Relaxed structures: P63/mmc WSe2(0001) on Fdd2 PtF4(110)

4 cells of WSe2(0001) on 1 of PtF4(110), with [1-100] along [001]; the film is strained by +0.9% and −3.2% in the plane and +0.9% along its normal. The learned potential PET-MAD placed the film on the substrate, for up to three pairs of terminations. DFT then relaxed up to 6 Å on each side of the interface, with the rest of the substrate held and the rest of the film rigid, and the same atoms of each slab alone.

The interface (48 F, 12 Pt, 32 Se and 16 W atoms), relaxed in r2SCAN+rVV10:
108
Lattice="5.5336 0 0 0 6.659 0 0 0 60.48" pbc="T T F"
F 4.124 5.756 7.202
F 3.239 2.821 7.268
F 2.69 0.705 8.816
F 5.425 0.717 8.881
Pt 2.769 2.653 9.038
Pt 4.165 5.995 9.057
F 2.699 4.604 9.24
F 5.442 4.63 9.249
F 3.844 2.447 10.58
F 1.382 2.502 10.585
F 1.272 6.308 11.143
F 4.096 6.281 11.069
F 5.444 4.179 12.227
F 2.651 4.175 12.289
Pt 1.387 2.809 12.508
Pt 5.514 6.125 12.491
F 5.441 1.418 12.718
F 2.66 1.461 12.797
F 1.246 5.939 13.881
F 4.031 5.945 13.889
F 1.265 3.153 14.445
F 4.013 3.159 14.454
F 2.648 0.995 15.573
F 5.396 0.986 15.567
Pt 2.737 2.948 15.831
Pt 4.121 6.277 15.831
F 2.648 4.901 16.089
F 5.396 4.91 16.094
F 1.265 2.743 17.216
F 4.013 2.737 17.208
F 1.246 6.616 17.781
F 4.031 6.61 17.772
F 2.629 4.443 18.894
F 5.415 4.452 18.9
Pt 1.354 3.075 19.158
Pt 5.504 6.405 19.158
F 2.629 1.707 19.422
F 5.415 1.698 19.416
F 1.246 6.193 20.535
F 4.031 6.199 20.544
F 1.265 3.408 21.099
F 4.013 3.413 21.108
F 5.368 1.246 22.172
F 2.662 1.265 22.218
Pt 2.749 3.209 22.489
Pt 4.12 6.539 22.474
F 5.38 5.175 22.71
F 2.664 5.153 22.766
F 1.332 3.018 23.913
F 4.016 3.017 23.862
F 1.091 0.272 24.303
F 4.072 0.199 24.37
F 5.502 4.701 25.588
F 2.665 4.729 25.769
Pt 0.07 0 25.865
Pt 1.404 3.326 25.891
F 2.639 1.933 26.244
F 5.479 1.956 26.153
F 5.199 6.416 27.694
F 1.321 3.625 27.77
Se 3.357 0.04 30.018
Se 0.589 1.704 30.019
Se 3.369 3.373 30.01
Se 0.59 5.04 30.045
W 5.215 0.046 31.709
W 2.453 1.714 31.698
W 5.223 3.367 31.709
W 2.457 5.028 31.706
Se 3.353 0.044 33.377
Se 0.597 1.706 33.381
Se 3.361 3.368 33.381
Se 0.594 5.036 33.382
Se 1.427 0.01 36.695
Se 4.194 1.674 36.695
Se 1.427 3.339 36.695
Se 4.194 5.004 36.695
W 5.1 0.01 38.376
W 2.333 1.675 38.376
W 5.1 3.34 38.376
W 2.333 5.005 38.376
Se 1.427 0.01 40.057
Se 4.194 1.675 40.057
Se 1.427 3.34 40.057
Se 4.194 5.005 40.057
Se 5.106 0.012 43.302
Se 2.339 1.676 43.302
Se 5.106 3.341 43.302
Se 2.339 5.006 43.302
W 1.433 0.011 44.982
W 4.199 1.676 44.982
W 1.433 3.341 44.982
W 4.199 5.006 44.982
Se 5.107 0.011 46.663
Se 2.341 1.676 46.663
Se 5.107 3.341 46.663
Se 2.341 5.005 46.663
Se 1.432 0.011 49.991
Se 4.199 1.675 49.991
Se 1.432 3.34 49.991
Se 4.199 5.005 49.991
W 5.103 0.012 51.665
W 2.336 1.677 51.665
W 5.103 3.341 51.665
W 2.336 5.006 51.665
Se 1.431 0.012 53.343
Se 4.198 1.677 53.343
Se 1.431 3.341 53.343
Se 4.198 5.006 53.343

The strained slab of P63/mmc WSe2(0001) alone (32 Se and 16 W atoms), relaxed in r2SCAN+rVV10:
48
Lattice="5.5336 0 0 0 6.659 0 0 0 38.4" pbc="T T F"
Se 0.559 1.657 7.536
Se 3.326 3.322 7.535
Se 0.559 4.986 7.536
Se 3.326 6.651 7.535
W 2.421 1.657 9.213
W 5.187 3.322 9.213
W 2.421 4.986 9.213
W 5.187 6.651 9.213
Se 0.56 1.657 10.889
Se 3.327 3.322 10.889
Se 0.56 4.987 10.889
Se 3.327 6.651 10.889
Se 4.21 1.655 14.161
Se 1.443 3.32 14.161
Se 4.21 4.985 14.161
Se 1.443 6.649 14.161
W 2.349 1.656 15.841
W 5.116 3.32 15.841
W 2.349 4.985 15.841
W 5.116 6.65 15.841
Se 4.21 1.656 17.522
Se 1.443 3.321 17.522
Se 4.21 4.986 17.522
Se 1.443 6.65 17.522
Se 2.355 1.657 20.767
Se 5.122 3.322 20.767
Se 2.355 4.987 20.767
Se 5.122 6.651 20.767
W 4.215 1.657 22.447
W 1.449 3.321 22.447
W 4.215 4.986 22.447
W 1.449 6.651 22.447
Se 2.357 1.657 24.128
Se 5.123 3.321 24.128
Se 2.357 4.986 24.128
Se 5.123 6.651 24.128
Se 4.215 1.656 27.456
Se 1.448 3.321 27.456
Se 4.215 4.986 27.456
Se 1.448 6.65 27.456
W 2.352 1.657 29.13
W 5.119 3.322 29.13
W 2.352 4.987 29.13
W 5.119 6.652 29.13
Se 4.214 1.657 30.808
Se 1.448 3.322 30.808
Se 4.214 4.987 30.808
Se 1.448 6.652 30.808
